Relaxed point defects in Ca4Nb2O9 (P21/c)

Each is one defect in a periodic cell, named by the atoms that it adds and removes. Nearby atoms may have rearranged, and its site needn't be the most stable one. Unless it was free, the lattice is the bulk crystal's, which may come from another functional.

Mn in place of one Ca atom (Ca31MnNb16O72, charge +3, atomic moments summing to 3.7 μB), loosely relaxed in r2SCAN:
120
Lattice="0 -11.0446 0 9.8197 -5.5223 -0.006 -0.2826 0 14.1376" pbc="T T T"
Ca 4.898 -13.791 0.001
O 3.641 -11.958 0.697
O 3.687 -6.478 0.667
Ca 1.75 -2.553 0.904
Ca 1.88 -8.252 0.975
O 8.76 -15.51 1.107
O 6.883 -13.285 1.055
O 1.368 -10.569 1.131
O 6.76 -7.637 1.106
O 9.455 -7.093 1.147
O 8.472 -9.843 1.328
O 9.628 -12.824 1.413
O 1.592 -4.789 1.447
Ca 6.483 -10.974 1.47
Ca 6.461 -5.371 1.502
O 4.015 -9.371 1.797
O 4.286 -3.895 1.821
Nb 3.231 -5.448 2.221
Nb 8.163 -8.198 2.272
Nb 8.228 -13.676 2.386
Nb 3.308 -11.07 2.369
O 2.25 -7.11 3.041
O 2.176 -1.581 2.997
O 4.95 -11.611 3.218
Ca 0.123 -11.116 3.207
Ca 0.171 -5.46 3.208
O 4.982 -6.037 3.286
O 6.923 -14.961 3.429
O 7.809 -12.113 3.458
O 6.818 -9.41 3.461
O 7.796 -6.62 3.528
O 9.607 -14.38 3.727
O 9.651 -8.717 3.65
Ca 4.694 -8.257 3.758
Ca 4.748 -2.852 3.824
O 2.347 -9.957 3.85
O 2.487 -4.36 3.964
Nb 1.538 -8.212 4.708
Nb 1.59 -2.703 4.742
Nb 6.416 -10.943 4.802
Nb 6.397 -5.51 4.756
O 0.53 -6.64 5.21
O 0.586 -1.113 5.256
O 3.207 -7.682 5.514
O 3.245 -2.066 5.494
Ca 8.274 -13.741 5.635
O 6.201 -12.677 5.604
O 4.933 -10.073 5.575
Ca 8.293 -8.116 5.556
O 4.982 -4.53 5.613
O 6.174 -7.181 5.663
Ca 2.793 -10.929 6.019
O 7.726 -10.352 6.038
Ca 2.868 -5.452 5.966
O 7.729 -4.895 6.028
O 1.013 -9.21 6.306
O 1.05 -3.72 6.308
Ca 4.772 -13.801 7.067
Ca 4.767 -8.285 7.068
Ca -0.137 -5.524 7.082
Ca -0.139 -0.005 7.08
O 8.494 -12.846 7.835
O 8.518 -7.357 7.82
O 1.815 -11.69 8.102
O 1.815 -6.209 8.114
Ca 6.736 -5.636 8.144
Ca 6.684 -11.112 8.201
O 3.356 -9.398 8.449
O 4.57 -12.038 8.516
O 4.596 -6.498 8.547
O 3.349 -3.894 8.514
Ca 1.272 -2.839 8.536
O 6.298 -14.492 8.625
O 6.325 -8.889 8.609
Ca 1.249 -8.446 8.583
O 8.95 -15.455 8.883
O 8.997 -9.932 8.925
Nb 7.946 -13.87 9.405
Nb 3.15 -11.067 9.374
Nb 7.992 -8.346 9.421
Nb 3.135 -5.609 9.352
O 7.049 -12.213 10.182
Ca 4.799 -13.745 10.324
O 7.17 -6.634 10.273
Ca 4.858 -8.29 10.37
O -0.073 -2.208 10.405
O -0.114 -7.839 10.483
O 1.745 -9.958 10.588
O 2.712 -7.178 10.674
O 1.743 -4.444 10.683
O 2.632 -1.617 10.682
O 4.561 -10.519 10.836
Ca 9.38 -11.087 10.926
Ca 9.397 -5.491 10.927
O 4.607 -4.988 10.912
O 7.33 -14.973 11.127
O 7.281 -9.462 11.086
Nb 1.378 -8.38 11.835
Nb 6.263 -5.506 11.85
Nb 1.315 -2.858 11.781
Nb 6.305 -11.114 11.909
O 5.234 -12.656 12.318
O 5.496 -7.203 12.35
Ca 3.07 -11.201 12.612
Ca 3.066 -5.592 12.648
O 7.944 -11.778 12.685
O -0.091 -3.748 12.719
O 1.069 -6.755 12.825
O 0.051 -9.526 12.907
O 8.102 -6.009 12.906
O 2.753 -8.95 13.036
O 0.892 -1.087 13.003
Ca 7.658 -8.286 13.121
O 2.668 -3.315 13.083
Ca 7.791 -14.01 13.206
O 5.851 -10.094 13.472
O 5.824 -4.561 13.455
Mn 9.512 -5.573 14.038
Ca 4.62 -8.295 14.131
Ca -0.282 -5.523 14.133

Mn in place of one Ca atom (Ca31MnNb16O72, charge +1, atomic moments summing to 3.9 μB), loosely relaxed in r2SCAN:
120
Lattice="0 -11.0446 0 9.8197 -5.5223 -0.006 -0.2826 0 14.1376" pbc="T T T"
Ca 4.91 -8.286 -0.003
Ca 0 -5.525 -0.001
Ca 4.91 -2.763 -0.004
Mn 0 -0.002 0
O 3.714 -11.993 0.673
O 3.684 -6.469 0.666
Ca 1.786 -2.561 0.908
O 6.845 -13.193 1.046
Ca 1.863 -8.28 0.98
O 6.768 -7.648 1.109
O 8.527 -15.414 1.219
O 1.407 -10.57 1.219
O 8.442 -9.87 1.339
O 9.484 -7.189 1.265
O 9.612 -12.814 1.418
Ca 6.435 -10.975 1.511
Ca 6.417 -5.396 1.515
O 1.568 -4.791 1.469
O 4.001 -9.352 1.781
O 4.268 -3.901 1.825
Nb 3.208 -5.459 2.233
Nb 8.204 -13.771 2.304
Nb 3.217 -11.05 2.263
Nb 8.174 -8.212 2.293
O 2.232 -7.114 3.038
O 2.187 -1.604 3.008
O 4.878 -11.563 3.231
Ca 0.106 -11.078 3.179
Ca 0.101 -5.518 3.202
O 4.951 -6.058 3.3
O 7.737 -12.122 3.479
O 6.789 -9.399 3.484
O 7.776 -6.613 3.54
O 6.853 -3.896 3.481
O 9.587 -14.35 3.74
O 9.614 -8.781 3.715
Ca 4.671 -8.292 3.773
Ca 4.708 -2.802 3.814
O 2.339 -9.931 3.869
O 2.477 -4.364 3.97
Nb 1.528 -8.227 4.719
Nb 1.558 -2.714 4.742
Nb 6.406 -10.969 4.77
Nb 6.379 -5.491 4.761
O 0.531 -6.636 5.216
O 0.565 -1.11 5.236
O 3.2 -7.668 5.519
O 3.215 -2.085 5.515
Ca 8.221 -13.708 5.56
O 6.154 -12.677 5.634
O 4.931 -10.067 5.586
Ca 8.251 -8.132 5.554
O 4.954 -4.531 5.617
O 6.165 -7.167 5.684
Ca 2.808 -10.941 5.985
O 7.718 -10.373 6.027
Ca 2.853 -5.449 5.969
O 7.717 -4.877 6.034
O 1.031 -9.221 6.322
O 1.051 -3.714 6.333
Ca 4.769 -8.286 7.065
Ca -0.141 -5.525 7.068
Ca 4.769 -2.763 7.065
Ca -0.141 -0.002 7.068
O 8.486 -12.858 7.798
O 8.505 -7.351 7.808
O 1.82 -11.694 8.097
O 1.819 -6.198 8.103
Ca 6.729 -5.631 8.146
Ca 6.684 -11.122 8.161
O 3.372 -9.405 8.446
O 4.583 -12.041 8.513
O 4.605 -6.504 8.545
O 3.383 -3.894 8.495
O 6.321 -14.487 8.616
O 6.336 -8.903 8.611
Ca 1.286 -8.439 8.576
Ca 1.316 -2.863 8.571
O 8.971 -15.462 8.895
O 9.005 -9.935 8.914
Nb 7.979 -13.858 9.389
Nb 3.158 -11.08 9.369
Nb 8.009 -8.344 9.412
Nb 3.131 -5.602 9.361
O 7.06 -12.208 10.16
Ca 4.828 -13.769 10.316
O 7.197 -6.64 10.262
Ca 4.866 -8.279 10.357
O -0.077 -7.79 10.415
O -0.051 -2.221 10.39
O 1.76 -9.959 10.591
O 2.748 -7.173 10.646
O 2.683 -1.631 10.649
O 1.8 -4.45 10.651
O 4.586 -10.514 10.83
Ca 9.436 -11.053 10.928
O 4.658 -5.009 10.899
Ca 9.431 -5.494 10.952
O 7.349 -14.967 11.123
O 7.305 -9.458 11.092
Nb 1.363 -8.359 11.838
Nb 1.333 -2.8 11.827
Nb 6.329 -11.113 11.898
Nb 6.32 -5.522 11.867
O 5.267 -12.67 12.305
O 5.535 -7.22 12.35
Ca 3.12 -11.176 12.615
Ca 3.102 -5.596 12.619
O 7.969 -11.782 12.662
O -0.076 -3.757 12.712
O 1.096 -6.702 12.791
O 0.054 -9.383 12.865
O 8.129 -6.001 12.911
O 1.01 -1.158 12.911
O 2.77 -8.924 13.022
O 2.692 -3.379 13.085
Ca 7.751 -14.01 13.223
Ca 7.673 -8.291 13.15
O 5.854 -10.103 13.465
O 5.822 -4.579 13.457

Mn in place of one Ca atom (Ca31MnNb16O72, charge -1, atomic moments summing to 3.9 μB), relaxed in r2SCAN:
120
Lattice="0 -11.0446 0 9.8197 -5.5223 -0.006 -0.2826 0 14.1376" pbc="T T T"
Ca 4.91 -8.286 -0.004
Ca 0 -5.525 0
Ca 4.91 -2.763 -0.003
Mn 0 -0.002 0
O 3.76 -11.983 0.693
O 3.69 -6.465 0.682
Ca 1.827 -2.567 0.92
O 6.841 -13.179 1.039
Ca 1.891 -8.254 1.003
O 6.799 -7.635 1.069
O 8.49 -15.417 1.254
O 9.534 -7.232 1.332
O 9.629 -12.812 1.417
O 1.516 -10.486 1.373
O 8.426 -9.894 1.357
Ca 6.392 -10.975 1.517
Ca 6.405 -5.39 1.504
O 1.567 -4.795 1.483
O 4.096 -9.341 1.816
O 4.256 -3.893 1.835
Nb 8.214 -13.768 2.299
Nb 3.204 -11.006 2.272
Nb 8.177 -8.219 2.289
Nb 3.208 -5.461 2.261
O 2.248 -7.118 3.047
O 2.241 -1.625 3.032
Ca 0.105 -11.073 3.174
Ca 0.098 -5.527 3.218
O 4.942 -11.559 3.292
O 4.962 -6.062 3.297
O 6.844 -14.922 3.494
O 7.758 -12.116 3.506
O 6.812 -9.364 3.52
O 7.775 -6.602 3.534
O 9.619 -14.35 3.75
O 9.626 -8.789 3.728
Ca 4.674 -8.301 3.816
Ca 4.696 -2.779 3.82
O 2.429 -9.91 3.956
O 2.486 -4.372 3.992
Nb 6.393 -10.996 4.743
Nb 1.542 -8.241 4.742
Nb 1.56 -2.706 4.744
Nb 6.391 -5.477 4.753
O 0.55 -6.624 5.226
O 0.572 -1.097 5.228
Ca 8.231 -13.684 5.546
Ca 8.231 -8.171 5.542
O 3.212 -7.631 5.543
O 3.216 -2.085 5.541
O 4.956 -10.066 5.633
O 4.96 -4.534 5.622
O 6.165 -12.685 5.668
O 6.177 -7.146 5.702
Ca 2.843 -10.939 6.024
O 7.738 -10.391 6.018
Ca 2.849 -5.44 6.025
O 7.732 -4.86 6.022
O 1.039 -9.218 6.35
O 1.044 -3.7 6.341
Ca 4.768 -8.286 7.065
Ca -0.141 -5.525 7.068
Ca 4.768 -2.764 7.065
Ca -0.141 -0.002 7.068
O 8.493 -12.872 7.79
O 8.498 -7.354 7.78
O 1.805 -11.712 8.109
Ca 6.689 -11.132 8.105
O 1.799 -6.182 8.112
Ca 6.694 -5.632 8.106
O 3.36 -9.425 8.429
O 4.578 -12.038 8.509
O 4.581 -6.506 8.497
O 3.372 -3.886 8.462
O 6.321 -14.486 8.59
O 6.324 -8.942 8.587
Ca 1.306 -8.402 8.588
Ca 1.305 -2.888 8.585
O 8.965 -15.474 8.903
O 8.987 -9.948 8.904
Nb 7.977 -13.865 9.387
Nb 3.146 -11.095 9.378
Nb 7.994 -8.33 9.388
Nb 3.144 -5.576 9.387
O 7.051 -12.199 10.139
O 7.107 -6.661 10.174
Ca 4.841 -13.792 10.31
Ca 4.863 -8.27 10.315
O -0.089 -7.782 10.402
O -0.082 -2.221 10.381
O 1.761 -9.97 10.597
O 2.725 -7.209 10.61
O 1.778 -4.455 10.625
O 2.693 -1.65 10.636
O 4.575 -10.509 10.834
O 4.595 -5.012 10.838
Ca 9.438 -11.044 10.912
Ca 9.432 -5.499 10.957
O 7.296 -14.946 11.098
O 7.288 -9.454 11.084
Nb 1.36 -8.353 11.841
Nb 1.323 -2.804 11.832
Nb 6.328 -11.111 11.87
Nb 6.332 -5.565 11.859
O 5.28 -12.678 12.296
O 5.44 -7.231 12.315
O 7.97 -11.777 12.648
Ca 3.132 -11.181 12.626
Ca 3.146 -5.597 12.613
O -0.092 -3.76 12.714
O 0.002 -9.339 12.799
O 1.111 -6.678 12.772
O 8.021 -6.086 12.758
O 1.046 -1.154 12.877
O 2.738 -8.937 13.061
Ca 7.646 -8.317 13.128
O 2.696 -3.392 13.092
Ca 7.71 -14.004 13.211
O 5.847 -10.107 13.449
O 5.776 -4.587 13.438

Mn in place of one Ca atom (Ca31MnNb16O72, charge -3, atomic moments summing to 2 μB), loosely relaxed in r2SCAN:
120
Lattice="0 -11.0446 0 9.8197 -5.5223 -0.006 -0.2826 0 14.1376" pbc="T T T"
Ca 4.908 -13.78 0.027
Ca 0.005 -10.994 0.004
Ca 4.867 -8.254 0.008
Ca 0.036 -5.598 0.014
O 3.706 -11.971 0.706
O 3.87 -6.334 0.68
O 6.864 -13.104 1.028
O 6.823 -7.635 1.033
Ca 1.875 -2.636 0.964
Mn 2.064 -8.409 1.223
O 8.349 -15.43 1.293
O 8.412 -9.902 1.298
O 9.748 -12.9 1.445
O 9.596 -7.287 1.391
Ca 6.342 -10.907 1.477
O 1.495 -10.323 1.534
Ca 6.33 -5.421 1.495
O 1.574 -4.838 1.487
O 4.151 -9.319 1.827
O 4.213 -3.847 1.864
Nb 8.249 -13.756 2.292
Nb 8.176 -8.248 2.304
Nb 3.216 -5.483 2.277
Nb 3.214 -11.007 2.359
O 2.311 -7.219 2.974
O 2.247 -1.676 3.053
Ca 0.085 -11.083 3.219
Ca 0.136 -5.551 3.241
O 4.995 -11.555 3.305
O 4.965 -6.063 3.316
O 6.821 -14.887 3.534
O 7.8 -12.111 3.541
O 6.827 -9.332 3.5
O 7.767 -6.598 3.52
O 9.608 -8.841 3.726
O 9.63 -14.376 3.78
Ca 4.674 -8.322 3.833
Ca 4.677 -2.765 3.843
O 2.473 -4.432 3.997
O 2.53 -9.97 4.051
Nb 6.432 -11.011 4.713
Nb 6.399 -5.464 4.744
Nb 1.559 -2.706 4.718
Nb 1.551 -8.29 4.761
O 0.6 -6.626 5.221
O 0.526 -1.126 5.231
Ca 8.21 -13.677 5.518
Ca 8.255 -8.171 5.539
O 3.235 -7.613 5.539
O 4.963 -4.545 5.632
O 3.209 -2.078 5.566
O 6.176 -12.659 5.747
O 5.009 -10.067 5.671
O 6.211 -7.126 5.732
O 7.778 -10.366 6.007
Ca 2.836 -5.439 6.045
O 7.749 -4.846 6.016
Ca 2.925 -10.95 6.146
O 1.049 -3.713 6.349
O 1.077 -9.242 6.376
Ca 4.776 -8.278 7.044
Ca -0.139 -5.523 7.046
Ca 9.677 -5.524 7.054
Ca 4.751 -2.775 7.063
O 8.483 -12.861 7.753
O 8.497 -7.348 7.785
Ca 6.614 -11.182 7.975
O 1.782 -6.215 8.115
Ca 6.685 -5.61 8.068
O 1.748 -11.698 8.151
O 3.372 -9.425 8.427
O 3.341 -3.934 8.391
O 4.523 -12.038 8.475
O 4.575 -6.511 8.485
O 6.313 -14.474 8.551
O 6.334 -8.983 8.569
Ca 1.311 -8.419 8.622
Ca 1.305 -2.886 8.559
O 8.973 -15.465 8.895
O 9.013 -9.928 8.892
Nb 7.986 -13.828 9.359
Nb 3.108 -11.081 9.427
Nb 7.984 -8.357 9.367
Nb 3.131 -5.596 9.373
O 7.007 -12.162 10.101
O 7.038 -6.678 10.115
Ca 4.863 -13.787 10.276
Ca 4.863 -8.261 10.272
O -0.124 -7.725 10.354
O -0.084 -2.237 10.389
O 2.735 -7.216 10.591
O 1.773 -4.432 10.585
O 2.723 -1.702 10.617
O 1.802 -9.971 10.663
O 4.569 -10.504 10.839
O 4.568 -4.987 10.806
Ca 9.443 -11.007 10.924
Ca 9.437 -5.511 10.889
O 7.233 -14.959 11.054
O 7.292 -9.421 11.083
Nb 6.308 -11.108 11.812
Nb 6.318 -5.578 11.823
Nb 1.369 -2.809 11.827
Nb 1.27 -8.296 11.863
O 5.356 -12.728 12.297
O 5.291 -7.171 12.28
O 7.967 -11.709 12.647
O -0.17 -9.294 12.624
O 1.086 -6.529 12.624
O 7.962 -6.213 12.627
Ca 3.18 -5.638 12.602
Ca 3.134 -11.042 12.677
O -0.048 -3.737 12.754
O 1.135 -1.14 12.797
Ca 7.582 -13.913 13.134
O 2.716 -3.422 13.082
Ca 7.652 -8.42 13.17
O 2.536 -8.85 13.319
O 5.758 -10.09 13.401
O 5.795 -4.576 13.398

Mn in place of one Ca atom (Ca31MnNb16O72, charge +5, atomic moments summing to 1.8 μB), loosely relaxed in r2SCAN:
120
Lattice="0 -11.0446 0 9.8197 -5.5223 -0.006 -0.2826 0 14.1376" pbc="T T T"
Ca 4.88 -13.755 0.041
Ca 9.817 -11.053 0.006
O 3.563 -11.958 0.698
O 3.724 -6.479 0.686
Ca 1.711 -2.555 0.891
O 8.753 -15.68 0.97
Ca 1.887 -8.23 0.987
O 6.829 -13.26 1.086
O 1.163 -10.563 1.058
O 6.716 -7.739 1.151
O 9.547 -12.979 1.263
O 9.43 -7.256 1.262
O 8.476 -9.943 1.417
O 1.599 -4.81 1.425
Ca 6.457 -10.933 1.514
Ca 6.397 -5.455 1.488
O 3.974 -9.41 1.786
O 4.286 -3.907 1.818
Nb 3.229 -5.438 2.236
Nb 8.191 -8.242 2.29
Nb 8.171 -13.652 2.422
Nb 3.322 -11.12 2.405
O 2.208 -7.114 3.026
O 2.115 -1.582 2.978
O 4.936 -11.661 3.24
Ca 0.178 -5.463 3.216
Ca 0.09 -0.106 3.21
O 4.954 -6.046 3.317
O 6.937 -3.966 3.361
O 7.837 -12.119 3.482
O 6.757 -9.488 3.53
O 7.769 -6.671 3.568
O 9.6 -14.385 3.675
O 9.619 -8.786 3.744
Ca 4.698 -8.282 3.735
O 2.324 -9.986 3.816
Ca 4.768 -2.897 3.845
O 2.485 -4.374 3.945
Nb 1.533 -8.22 4.661
Nb 1.575 -2.726 4.74
Nb 6.406 -5.543 4.758
Nb 6.394 -10.945 4.857
O 0.525 -6.666 5.216
O 0.593 -1.134 5.262
O 3.202 -7.717 5.488
O 3.241 -2.089 5.482
Ca 8.306 -13.732 5.645
O 6.221 -12.73 5.587
O 4.904 -10.116 5.643
Ca 8.265 -8.152 5.575
O 4.999 -4.539 5.624
O 6.175 -7.166 5.732
Ca 2.894 -5.477 5.913
Ca 2.758 -10.96 5.971
O 7.733 -4.874 6.004
O 7.707 -10.379 6.099
O 0.996 -9.231 6.258
O 1.094 -3.747 6.32
Ca 4.795 -13.785 7.05
Ca 9.666 -5.518 7.022
Ca 4.738 -8.294 7.071
Ca -0.119 -5.516 7.076
O 8.571 -7.352 7.833
O 8.543 -12.856 7.861
O 1.8 -11.612 8.118
O 1.844 -6.209 8.145
Ca 6.751 -5.641 8.086
Ca 6.689 -11.101 8.213
Ca 1.196 -8.456 8.45
O 4.55 -12.011 8.532
O 4.622 -6.456 8.53
O 3.35 -3.841 8.522
Ca 1.258 -2.772 8.451
O 3.352 -9.324 8.551
O 6.353 -8.865 8.582
O 6.305 -14.497 8.673
O 8.97 -15.436 8.844
O 9.004 -9.929 8.932
Nb 3.182 -5.545 9.306
Nb 7.952 -13.869 9.403
Nb 3.14 -11.024 9.383
Nb 8.013 -8.346 9.411
O 7.089 -12.222 10.19
Ca 4.799 -13.663 10.327
O 7.175 -6.617 10.273
Ca 4.975 -8.29 10.366
O -0.045 -2.209 10.4
O -0.021 -7.836 10.474
O 1.739 -9.98 10.668
O 2.877 -7.162 10.722
O 1.753 -4.498 10.698
O 2.621 -1.6 10.706
Ca 9.409 -5.493 10.795
Ca 9.352 -11.1 10.914
O 4.58 -10.522 10.867
O 4.61 -4.929 10.911
O 7.268 -9.426 11.088
O 7.455 -15.012 11.184
Nb 1.575 -8.206 11.676
Nb 1.342 -2.919 11.71
Nb 6.232 -5.471 11.81
Nb 6.302 -11.074 11.922
O 5.355 -12.7 12.343
O 5.551 -7.175 12.38
Ca 3.078 -11.185 12.626
O 7.971 -11.693 12.671
Ca 3.104 -5.508 12.741
O 1.096 -6.734 12.812
O -0.047 -3.678 12.769
O -0.035 -9.493 12.9
O 8.182 -6.012 12.939
O 2.64 -8.977 13.085
O 2.675 -3.224 13.065
O 0.833 -0.93 13.052
Ca 7.649 -13.857 13.218
Ca 7.661 -8.296 13.179
O 5.829 -4.556 13.44
O 5.824 -10.103 13.487
Mn 9.54 -16.36 13.818
Ca 4.585 -8.316 14.126

Mn in place of one Ca atom (Ca31MnNb16O72, charge -2, atomic moments summing to 2.9 μB), loosely relaxed in r2SCAN:
120
Lattice="0 -11.0446 0 9.8197 -5.5223 -0.006 -0.2826 0 14.1376" pbc="T T T"
Ca 4.88 -13.775 0.013
Ca 0.071 -10.971 0.004
Ca 4.763 -8.293 0.038
O 3.988 -6.249 0.647
O 3.616 -11.986 0.706
O 6.792 -13.073 1.017
O 6.798 -7.667 1.038
Ca 1.896 -2.662 1.046
O 8.33 -15.325 1.167
O 8.456 -9.871 1.304
O 9.599 -7.245 1.399
Ca 6.334 -5.454 1.406
O 9.56 -12.721 1.52
Ca 6.378 -10.872 1.537
O 1.566 -4.883 1.493
O 1.557 -10.288 1.581
O 4.402 -9.483 1.89
O 4.146 -3.782 1.855
Mn 1.217 -8.407 2.049
Nb 3.245 -5.478 2.217
Nb 8.056 -13.775 2.322
Nb 8.176 -8.221 2.287
Nb 3.272 -10.977 2.352
O 2.459 -7.164 3.039
O 2.234 -1.605 3.082
Ca 0.013 -5.471 3.218
O 4.978 -11.634 3.341
O 4.996 -6.013 3.284
Ca 0.132 -0.131 3.279
O 6.781 -14.863 3.498
O 7.75 -12.112 3.547
O 6.875 -9.346 3.532
O 7.772 -6.563 3.495
O 9.588 -14.421 3.667
O 9.639 -8.771 3.718
Ca 4.646 -2.808 3.848
Ca 4.7 -8.279 3.864
O 2.583 -9.922 4.031
O 2.497 -4.362 4.002
Nb 6.401 -5.487 4.742
Nb 6.42 -11.018 4.758
Nb 1.584 -8.221 4.756
Nb 1.587 -2.722 4.769
O 0.553 -6.619 5.157
O 0.518 -1.159 5.273
Ca 8.299 -13.71 5.543
Ca 8.253 -8.175 5.533
O 3.255 -7.614 5.616
O 4.982 -4.538 5.635
O 3.215 -2.057 5.575
O 5.004 -10.053 5.65
O 6.188 -7.156 5.666
O 6.242 -12.655 5.782
O 7.782 -10.366 6.02
Ca 2.878 -5.439 6.04
O 7.752 -4.866 5.99
Ca 2.894 -10.889 6.112
O 1 -9.262 6.353
O 1.061 -3.723 6.357
Ca -0.13 -5.536 7.041
Ca 4.774 -13.808 7.058
Ca 4.809 -8.286 7.073
Ca -0.139 -0.016 7.074
O 8.518 -12.885 7.76
O 8.453 -7.354 7.773
Ca 6.665 -11.18 8.028
O 1.781 -11.745 8.116
O 1.803 -6.173 8.084
Ca 6.71 -5.595 8.102
O 3.366 -9.471 8.356
O 3.375 -3.903 8.412
O 4.554 -12.038 8.477
Ca 1.341 -8.393 8.535
O 4.6 -6.493 8.46
O 6.328 -14.455 8.56
O 6.318 -8.998 8.603
Ca 1.318 -2.915 8.585
O 8.903 -15.512 8.888
O 8.995 -9.949 8.885
Nb 8.002 -13.851 9.365
Nb 3.117 -11.107 9.373
Nb 7.982 -8.357 9.363
Nb 3.16 -5.587 9.353
O 7.041 -12.195 10.118
O 7.04 -6.689 10.142
Ca 4.867 -13.783 10.287
Ca 4.859 -8.281 10.331
O -0.079 -7.76 10.31
O -0.095 -2.236 10.365
O 1.739 -9.959 10.512
O 2.741 -7.214 10.534
O 1.78 -4.431 10.584
O 2.723 -1.682 10.607
O 4.579 -10.53 10.807
O 4.586 -5 10.793
Ca 9.456 -11.051 10.889
Ca 9.444 -5.508 10.902
O 7.262 -14.955 11.061
O 7.277 -9.443 11.086
Nb 6.324 -11.096 11.843
Nb 1.362 -8.333 11.835
Nb 6.327 -5.585 11.827
Nb 1.319 -2.824 11.825
O 5.299 -12.688 12.299
O 5.336 -7.183 12.33
O 7.972 -11.748 12.629
Ca 3.183 -11.217 12.595
O -0.092 -9.268 12.636
O 1.127 -6.598 12.611
Ca 3.198 -5.594 12.582
O 7.972 -6.167 12.672
O -0.093 -3.765 12.711
O 1.094 -1.124 12.73
O 2.775 -8.984 12.9
O 2.677 -3.401 13.095
Ca 7.601 -13.955 13.152
Ca 7.609 -8.384 13.153
O 5.795 -10.093 13.414
O 5.766 -4.541 13.37
Ca -0.229 -5.599 14.115

Mn in place of one Ca atom (Ca31MnNb16O72, atomic moments summing to 4.8 μB), relaxed in r2SCAN:
120
Lattice="0 -11.0446 0 9.8197 -5.5223 -0.006 -0.2826 0 14.1376" pbc="T T T"
Ca 4.91 -8.286 -0.004
Ca 0 -5.525 -0.001
Ca 4.91 -2.763 -0.004
Mn 0 -0.002 0
O 3.741 -11.985 0.687
O 3.692 -6.466 0.683
Ca 1.827 -2.585 0.938
O 6.847 -13.172 1.045
Ca 1.893 -8.248 1.009
O 6.801 -7.64 1.071
O 8.484 -15.41 1.255
O 9.538 -7.22 1.325
O 9.623 -12.817 1.413
O 1.517 -10.478 1.385
O 8.437 -9.889 1.359
Ca 6.403 -10.955 1.521
Ca 6.404 -5.398 1.515
O 1.565 -4.804 1.483
O 4.107 -9.357 1.811
O 4.248 -3.886 1.831
Nb 8.21 -13.77 2.295
Nb 3.203 -11.014 2.259
Nb 8.189 -8.21 2.285
Nb 3.211 -5.459 2.259
O 2.239 -1.611 3.034
O 2.249 -7.116 3.05
Ca 0.104 -11.073 3.188
Ca 0.093 -5.523 3.215
O 4.929 -11.559 3.279
O 4.957 -6.059 3.298
O 6.843 -14.927 3.494
O 7.756 -12.13 3.502
O 6.808 -9.384 3.513
O 7.775 -6.61 3.532
O 9.611 -14.347 3.743
O 9.628 -8.786 3.727
Ca 4.679 -8.299 3.807
Ca 4.699 -2.778 3.818
O 2.423 -9.903 3.95
O 2.487 -4.368 3.989
Nb 1.546 -8.232 4.746
Nb 1.561 -2.712 4.749
Nb 6.393 -10.983 4.756
Nb 6.386 -5.479 4.756
O 0.544 -6.632 5.224
O 0.574 -1.101 5.232
Ca 8.225 -13.694 5.547
Ca 8.234 -8.156 5.539
O 3.205 -7.633 5.544
O 3.216 -2.088 5.539
O 4.951 -10.068 5.628
O 4.961 -4.535 5.627
O 6.164 -12.677 5.666
O 6.168 -7.155 5.689
Ca 2.833 -10.945 6.016
O 7.734 -10.386 6.016
Ca 2.853 -5.431 6.017
O 7.731 -4.87 6.022
O 1.036 -9.215 6.345
O 1.048 -3.705 6.341
Ca 4.768 -8.286 7.065
Ca -0.141 -5.525 7.068
Ca 4.768 -2.764 7.065
Ca -0.141 -0.002 7.068
O 8.489 -12.866 7.789
O 8.5 -7.357 7.785
O 1.806 -11.701 8.108
Ca 6.684 -11.141 8.114
O 1.803 -6.185 8.114
Ca 6.704 -5.626 8.114
O 3.368 -9.417 8.441
O 4.576 -12.037 8.504
O 4.585 -6.503 8.503
O 3.372 -3.894 8.465
O 6.321 -14.483 8.591
O 6.331 -8.938 8.586
Ca 1.303 -8.415 8.591
Ca 1.311 -2.877 8.583
O 8.963 -15.471 8.898
O 8.992 -9.94 8.906
Nb 7.976 -13.86 9.382
Nb 3.151 -11.093 9.375
Nb 7.99 -8.34 9.384
Nb 3.144 -5.588 9.374
O 7.05 -12.203 10.141
O 7.114 -6.669 10.18
Ca 4.838 -13.794 10.312
Ca 4.858 -8.273 10.323
O -0.091 -7.785 10.403
O -0.075 -2.225 10.387
O 1.762 -9.961 10.598
O 2.728 -7.187 10.618
O 1.781 -4.442 10.628
O 2.694 -1.644 10.636
O 4.579 -10.513 10.832
Ca 9.444 -11.048 10.915
Ca 9.433 -5.499 10.942
O 4.608 -5.013 10.852
O 7.298 -14.961 11.096
O 7.287 -9.456 11.08
Nb 1.348 -8.361 11.845
Nb 1.327 -2.801 11.836
Nb 6.326 -11.113 11.872
Nb 6.334 -5.558 11.871
O 5.289 -12.686 12.3
O 5.43 -7.215 12.319
O 7.972 -11.767 12.647
Ca 3.132 -11.174 12.615
Ca 3.134 -5.617 12.609
O 8.019 -6.094 12.745
O -0.086 -3.754 12.717
O -0.002 -9.351 12.805
O 1.1 -6.682 12.771
O 1.052 -1.161 12.876
O 2.735 -8.932 13.06
Ca 7.644 -8.323 13.121
O 2.69 -3.4 13.086
Ca 7.71 -13.987 13.193
O 5.845 -10.106 13.447
O 5.796 -4.586 13.443
